Relaxed structures: I4/mcm Ba3SiO5(112) on Pnnm InS(100)

1 cell of Ba3SiO5(112) on 2 of InS(100), with [11-1] along [001]; the film is strained by +4.3% and +4.0% in the plane and −2.0% along its normal. The learned potential PET-MAD placed the film on the substrate, for up to three pairs of terminations. DFT then relaxed up to 6 Å on each side of the interface, with the rest of the substrate held and the rest of the film rigid, and the same atoms of each slab alone.

The strained slab of I4/mcm Ba3SiO5(112) alone (30 Ba, 50 O and 10 Si atoms), relaxed in r2SCAN+rVV10:
90
Lattice="7.9088 0 0 0 10.6999 0 0 0 32" pbc="T T F"
O 3.693 1.251 7.095
Ba 1.716 3.386 7.065
Ba 4.537 9.435 7.2
O 2.412 5.533 8.014
Ba 7.811 6.979 8.108
O 4.858 6.901 8.223
O 2.472 8.146 8.33
O 6.789 9.437 8.375
O 7.691 3.875 8.489
Si 3.327 1.336 8.673
Si 3.279 6.753 8.673
O 1.689 1.392 8.864
Ba 6.942 1.359 9.029
O 3.966 0.024 9.447
O 3.953 2.684 9.377
Ba 5.451 4.685 10.248
O 3.332 6.515 10.297
Ba 1.528 4.133 10.536
Ba 5.501 8.672 10.543
Ba 1.64 9.545 10.465
O 7.804 6.731 10.603
O 6.959 0.062 11.634
O 6.932 2.694 11.638
Ba 4.212 1.435 11.81
O 1.389 1.393 12.056
Si 7.67 1.387 12.324
O 3.792 4.057 12.343
Si 7.663 6.73 12.25
O 3.681 9.381 12.306
O 6.04 6.731 12.553
Ba 3.257 6.728 12.818
O 0.505 5.41 12.907
O 0.51 8.048 12.9
O 7.496 1.376 13.96
Ba 1.901 3.359 14.142
Ba 5.857 4.012 14.147
Ba 5.855 9.447 14.142
Ba 1.902 10.095 14.147
O 4.222 1.376 14.33
O 3.295 5.41 15.385
O 3.3 8.048 15.387
Ba 0.544 6.728 15.473
O 5.674 6.724 15.734
Si 4.074 1.379 15.962
O 0.108 4.054 16.001
Si 4.048 6.727 16.039
O 0.104 9.403 16.002
O 2.447 1.381 16.265
Ba 7.573 1.378 16.53
O 4.822 0.06 16.619
O 4.827 2.698 16.612
O 3.903 6.726 17.672
Ba 2.262 4.097 17.854
Ba 6.218 4.745 17.859
Ba 6.217 8.709 17.855
Ba 2.264 9.362 17.86
O 0.629 6.726 18.042
O 7.611 0.06 19.097
O 7.616 2.698 19.099
Ba 4.861 1.378 19.185
O 2.082 1.374 19.446
O 4.42 4.053 19.714
Si 0.481 6.729 19.674
O 4.425 9.404 19.713
Si 0.456 1.377 19.752
O 6.761 6.741 19.952
Ba 3.935 6.685 20.202
O 1.206 5.412 20.363
O 1.209 8.049 20.352
O 0.317 1.369 21.403
Ba 6.589 3.989 21.467
Ba 2.621 10.123 21.466
Ba 6.467 9.279 21.552
O 4.775 1.536 21.702
Ba 2.674 3.422 21.779
O 4.095 5.452 22.638
O 4.178 8.106 22.571
Ba 1.185 6.735 23.008
O 6.417 6.665 23.125
Si 4.843 1.35 23.333
Si 4.784 6.772 23.341
O 0.461 4.251 23.547
O 1.312 9.376 23.636
O 5.661 10.675 23.709
O 3.264 1.214 23.79
Ba 0.341 1.088 23.912
O 5.696 2.603 23.942
Ba 3.579 9.372 24.833
O 4.432 6.87 24.918
Ba 6.424 4.691 24.957
